Relaxed surfaces of Mo3Se4 (R-3)

Miller indices refer to the conventional cell with roughly a = 9.5 Å, c = 11.2 Å. A slab's termination, or an adsorbate's site, needn't be the most stable one. Unless it was free, the lattice is the bulk crystal's, which may come from another functional.

A (10-11) slab with N added as an adsorbate (Mo12NSe16), relaxed in RPBE with the first 18 atoms held:
29
Lattice="6.9156 0 0 -0.2317 6.9117 0 0 0 26.6506" pbc="T T F"
Se 4.688 2.438 6.043
Se 1.265 1.324 6.669
Mo 2.528 3.501 6.884
Se 3.795 5.738 7.032
Se 0.415 4.701 7.759
Mo 3.444 1.306 8.048
Mo 4.836 3.651 8.309
Mo 1.22 2.493 8.958
Mo 2.581 4.867 9.206
Se 5.628 1.469 9.437
Se 2.273 0.442 10.215
Mo 3.528 2.691 10.468
Se 4.784 4.927 10.519
Se 1.272 3.788 11.182
Se 4.485 2.165 12.968
Se 0.973 1.026 13.631
Mo 2.229 3.262 13.683
Se 3.484 5.512 13.935
Se 0.142 4.436 14.723
Mo 3.183 1.107 14.964
Mo 4.518 3.426 15.204
Mo 1.009 2.26 15.879
Mo 2.343 4.542 16.124
Se 5.363 1.246 16.403
Se 2.034 0.196 17.141
Se 4.534 4.542 17.501
Mo 3.485 2.249 17.977
Se 1.197 3.424 18.172
N 3.963 1.913 19.541

A (10-11) slab with N added as an adsorbate (Mo12NSe16), relaxed in RPBE with the first 18 atoms held:
29
Lattice="6.9156 0 0 -0.2317 6.9117 0 0 0 26.6506" pbc="T T F"
Se 4.688 2.438 6.043
Se 1.265 1.324 6.669
Mo 2.528 3.501 6.884
Se 3.795 5.738 7.032
Se 0.415 4.701 7.759
Mo 3.444 1.306 8.048
Mo 4.836 3.651 8.309
Mo 1.22 2.493 8.958
Mo 2.581 4.867 9.206
Se 5.628 1.469 9.437
Se 2.273 0.442 10.215
Mo 3.528 2.691 10.468
Se 4.784 4.927 10.519
Se 1.272 3.788 11.182
Se 4.485 2.165 12.968
Se 0.973 1.026 13.631
Mo 2.229 3.262 13.683
Se 3.484 5.512 13.935
Se 0.179 4.539 14.71
Mo 3.172 1.118 14.944
Mo 4.549 3.455 15.121
Mo 0.974 2.279 15.797
Mo 2.332 4.75 16.215
Se 5.335 1.258 16.401
Se 1.994 0.31 17.195
Se 4.828 4.764 17.297
Mo 3.318 2.564 17.37
Se 0.861 3.405 18.016
N 3.109 4.417 18.117

A (10-11) slab with C added as an adsorbate (CMo12Se16), relaxed in r2SCAN with the first 14 atoms held:
29
Lattice="6.7758 0 0 -0.2124 6.7725 0 0 0 26.4236" pbc="T T F"
Se 4.665 2.389 6.038
Se 1.224 1.295 6.638
Mo 2.505 3.44 6.843
Se 3.771 5.651 6.974
Se 0.427 4.667 7.692
Mo 3.386 1.276 8.005
Mo 4.792 3.602 8.272
Mo 1.202 2.467 8.9
Mo 2.56 4.808 9.142
Se 5.55 1.417 9.386
Se 2.243 0.445 10.18
Mo 3.489 2.67 10.41
Se 4.755 4.877 10.457
Se 1.239 3.753 11.096
Se 4.43 2.226 12.826
Se 0.806 1.076 13.574
Mo 2.148 3.169 13.563
Se 3.486 5.4 13.746
Se 0.12 4.391 14.538
Mo 3.134 1.026 14.784
Mo 4.462 3.38 15.102
Mo 0.848 2.261 15.882
Mo 2.286 4.555 15.903
C 2.243 0.489 16.384
Se 5.223 1.247 16.364
Mo 3.113 2.49 17.247
Se 4.428 4.608 17.32
Se 1.419 0.668 17.974
Se 1.049 3.824 17.971

A (10-11) slab with O added as an adsorbate (Mo12OSe16), relaxed in r2SCAN with the first 14 atoms held:
29
Lattice="6.7758 0 0 -0.2124 6.7725 0 0 0 26.4236" pbc="T T F"
Se 4.665 2.389 6.038
Se 1.224 1.295 6.638
Mo 2.505 3.44 6.843
Se 3.771 5.651 6.974
Se 0.427 4.667 7.692
Mo 3.386 1.276 8.005
Mo 4.792 3.602 8.272
Mo 1.202 2.467 8.9
Mo 2.56 4.808 9.142
Se 5.55 1.417 9.386
Se 2.243 0.445 10.18
Mo 3.489 2.67 10.41
Se 4.755 4.877 10.457
Se 1.239 3.753 11.096
Se 4.45 2.099 12.809
Se 0.959 0.984 13.471
Mo 2.202 3.178 13.543
Se 3.489 5.374 13.826
Se 0.166 4.368 14.587
Mo 3.154 1.056 14.808
Mo 4.481 3.311 15.066
Mo 1.015 2.179 15.731
Mo 2.349 4.403 15.99
Se 5.298 1.122 16.243
Se 1.992 0.144 16.967
Se 4.492 4.341 17.379
Mo 3.499 2.054 17.834
Se 1.257 3.302 18.005
O 3.959 1.618 19.383
